Relaxed surfaces of TlBr (Pm-3m)

Miller indices refer to the conventional cell with roughly a = 3.9 Å. A slab's termination, or an adsorbate's site, needn't be the most stable one. Unless it was free, the lattice is the bulk crystal's, which may come from another functional.

A (100) slab (8 Br and 8 Tl atoms), relaxed in r2SCAN+rVV10 with the first 6 atoms held:
16
Lattice="5.581 0 0 0 5.581 0 0 0 30.1854" pbc="T T F"
Br 2.79 0 13.12
Br 0 2.79 13.12
Tl 0 0 15.093
Tl 2.79 2.79 15.093
Br 2.79 0 17.066
Br 0 2.79 17.066
Tl 0 0 7.623
Br 2.79 0 9.117
Br 0 2.79 9.117
Tl 2.79 2.79 10.883
Tl 0 0 11.353
Tl 2.79 2.79 18.832
Tl 0 0 19.303
Br 2.79 0 21.068
Br 0 2.79 21.068
Tl 2.79 2.79 22.563

A (111) slab (14 Br and 14 Tl atoms), relaxed in r2SCAN+rVV10:
28
Lattice="5.581 0 0 0 9.6665 0 0 0 30.3489" pbc="T T F"
Tl 0 9.628 7.585
Br 0 3.08 8.334
Br 2.79 8.173 8.285
Tl 0 6.135 9.4
Tl 2.79 1.843 9.554
Br 2.79 4.865 10.643
Br 0 9.627 10.663
Tl 2.79 8.061 11.63
Tl 0 3.187 11.84
Br 2.79 1.616 12.886
Br 0 6.428 12.853
Tl 2.79 4.875 14.031
Tl 0 9.618 14.047
Br 0 3.222 15.174
Br 2.79 8.055 15.174
Tl 2.79 1.569 16.318
Tl 0 6.493 16.302
Br 0 0.016 17.496
Br 2.79 4.828 17.462
Tl 0 3.257 18.509
Tl 2.79 8.05 18.719
Br 2.79 1.579 19.706
Br 0 6.484 19.686
Tl 2.79 4.601 20.795
Tl 0 0.309 20.949
Br 0 3.364 22.015
Br 2.79 7.938 22.064
Tl 0 6.483 22.764

A (211) slab (10 Br and 10 Tl atoms), relaxed in r2SCAN+rVV10 with the first 8 atoms held:
20
Lattice="5.581 0 0 0 6.8353 0 0 0 28.8998" pbc="T T F"
Tl 2.79 0 12.033
Br 2.79 3.418 12.033
Br 0 1.139 13.644
Tl 0 4.557 13.644
Tl 2.79 2.278 15.255
Br 2.79 5.696 15.255
Tl 0 0 16.867
Br 0 3.418 16.867
Br 0 3.452 7.295
Tl 0 0.185 7.426
Tl 2.79 4.316 8.732
Br 2.79 1.022 8.796
Tl 0 2.358 10.489
Br 0 5.739 10.454
Br 2.79 1.096 18.446
Tl 2.79 4.477 18.411
Br 0 5.813 20.103
Tl 0 2.519 20.167
Tl 2.79 6.651 21.473
Br 2.79 3.383 21.605

A (210) slab (18 Br and 18 Tl atoms), relaxed in r2SCAN+rVV10 with the first 18 atoms held:
36
Lattice="7.8927 0 0 0 8.8243 0 0 0 30.2837" pbc="T T F"
Br 1.973 4.412 11.612
Br 5.92 4.412 11.612
Tl 0 7.059 12.495
Tl 3.946 7.059 12.495
Br 1.973 0.882 13.377
Br 5.92 0.882 13.377
Tl 0 3.53 14.259
Tl 3.946 3.53 14.259
Br 1.973 6.177 15.142
Br 5.92 6.177 15.142
Tl 0 0 16.024
Tl 3.946 0 16.024
Br 1.973 2.647 16.907
Br 5.92 2.647 16.907
Tl 0 5.295 17.789
Tl 3.946 5.295 17.789
Br 1.973 7.942 18.672
Br 5.92 7.942 18.672
Tl 0 0.384 7.461
Br 1.946 2.702 8.133
Br 5.947 2.702 8.133
Tl 0 5.117 9.064
Tl 3.946 5.157 9.103
Br 1.934 7.868 9.764
Br 5.958 7.868 9.764
Tl 3.946 1.536 10.416
Tl 0 1.723 10.87
Tl 3.946 1.806 19.413
Tl 0 1.994 19.868
Br 2.012 4.486 20.52
Br 5.881 4.486 20.52
Tl 0 7.197 21.181
Tl 3.946 7.237 21.22
Br 2.001 0.827 22.151
Br 5.892 0.827 22.151
Tl 3.946 3.146 22.822

A (111) slab (20 Br and 20 Tl atoms), relaxed in r2SCAN+rVV10 with the first 10 atoms held:
40
Lattice="5.581 0 0 0 9.6665 0 0 0 37.1842" pbc="T T F"
Tl 2.79 1.611 16.314
Tl 0 6.444 16.314
Br 0 0 17.453
Br 2.79 4.833 17.453
Tl 0 3.222 18.592
Tl 2.79 8.055 18.592
Br 2.79 1.611 19.731
Br 0 6.444 19.731
Tl 0 0 20.871
Tl 2.79 4.833 20.871
Tl 0 9.628 7.585
Br 0 3.08 8.334
Br 2.79 8.173 8.285
Tl 0 6.135 9.4
Tl 2.79 1.843 9.554
Br 2.79 4.865 10.643
Br 0 9.627 10.663
Tl 2.79 8.061 11.63
Tl 0 3.187 11.84
Br 2.79 1.616 12.886
Br 0 6.428 12.853
Tl 2.79 4.875 14.031
Tl 0 9.618 14.047
Br 0 3.222 15.174
Br 2.79 8.055 15.174
Br 0 3.222 22.01
Br 2.79 8.055 22.01
Tl 2.79 1.66 23.138
Tl 0 6.403 23.153
Br 2.79 4.849 24.331
Br 0 9.661 24.298
Tl 2.79 8.09 25.344
Tl 0 3.217 25.554
Br 2.79 1.65 26.521
Br 0 6.412 26.542
Tl 0 9.434 27.63
Tl 2.79 5.142 27.784
Br 2.79 8.198 28.85
Br 0 3.104 28.9
Tl 2.79 1.65 29.599
